Relaxed surfaces of Pb5Ta4O15 (P-3m1)

Miller indices refer to the conventional cell with roughly a = 5.7 Å, c = 11.8 Å. A slab's termination, or an adsorbate's site, needn't be the most stable one. Unless it was free, the lattice is the bulk crystal's, which may come from another functional.

A (0001) slab with OH added as an adsorbate (1 H, 16 O, 5 Pb and 4 Ta atoms, net moment 1 μB), relaxed in r2SCAN with the first 19 atoms held:
26
Lattice="5.6985 0 0 -2.8493 4.9351 0 0 0 27.494" pbc="T T F"
Pb 0 3.29 6.535
O 0 1.644 7.965
O -1.426 4.113 7.965
O 1.426 4.113 7.965
Ta 0 0 8.908
Pb 0 3.29 9.82
O 1.41 0.814 10.264
O 4.289 0.814 10.264
O 2.849 3.307 10.264
Ta 2.849 1.645 11.314
Pb 0 0 12.497
O 2.849 0 12.497
O -1.425 2.468 12.497
O 1.425 2.468 12.497
Ta 0 3.29 13.68
O 0 1.628 14.73
O -1.44 4.121 14.73
O 1.44 4.121 14.73
Pb 2.849 1.645 15.174
Ta 5.683 0.003 16.086
O 1.481 0.748 17.02
O 4.298 0.854 17.029
O 2.794 3.28 16.99
Pb 2.899 1.7 18.503
H -1.168 3.612 18.544
O -1.219 3.057 19.343

A (0001) slab with OH added as an adsorbate (1 H, 16 O, 5 Pb and 4 Ta atoms, net moment 1 μB), relaxed in r2SCAN with the first 19 atoms held:
26
Lattice="5.6985 0 0 -2.8493 4.9351 0 0 0 27.494" pbc="T T F"
Pb 0 3.29 6.535
O 0 1.644 7.965
O -1.426 4.113 7.965
O 1.426 4.113 7.965
Ta 0 0 8.908
Pb 0 3.29 9.82
O 1.41 0.814 10.264
O 4.289 0.814 10.264
O 2.849 3.307 10.264
Ta 2.849 1.645 11.314
Pb 0 0 12.497
O 2.849 0 12.497
O -1.425 2.468 12.497
O 1.425 2.468 12.497
Ta 0 3.29 13.68
O 0 1.628 14.73
O -1.44 4.121 14.73
O 1.44 4.121 14.73
Pb 2.849 1.645 15.174
Ta 2.813 4.934 16.085
O 4.176 0.695 16.98
O 2.955 3.284 16.991
O 1.361 0.913 17.068
H 0.449 3.069 17.619
O 0.448 2.538 18.434
Pb 2.884 1.736 18.554

A (0001) slab (15 O, 5 Pb and 4 Ta atoms), relaxed in r2SCAN with the first 19 atoms held:
24
Lattice="5.6985 0 0 -2.8493 4.9351 0 0 0 27.494" pbc="T T F"
Pb 0 3.29 6.535
O 0 1.644 7.965
O -1.426 4.113 7.965
O 1.426 4.113 7.965
Ta 0 0 8.908
Pb 0 3.29 9.82
O 1.41 0.814 10.264
O 4.289 0.814 10.264
O 2.849 3.307 10.264
Ta 2.849 1.645 11.314
Pb 0 0 12.497
O 2.849 0 12.497
O -1.425 2.468 12.497
O 1.425 2.468 12.497
Ta 0 3.29 13.68
O 0 1.628 14.73
O -1.44 4.121 14.73
O 1.44 4.121 14.73
Pb 2.849 1.645 15.174
Ta 0 0.001 16.085
O 1.42 0.827 17.03
O 4.272 0.815 17.029
O 2.858 3.292 17.026
Pb 2.85 1.648 18.459
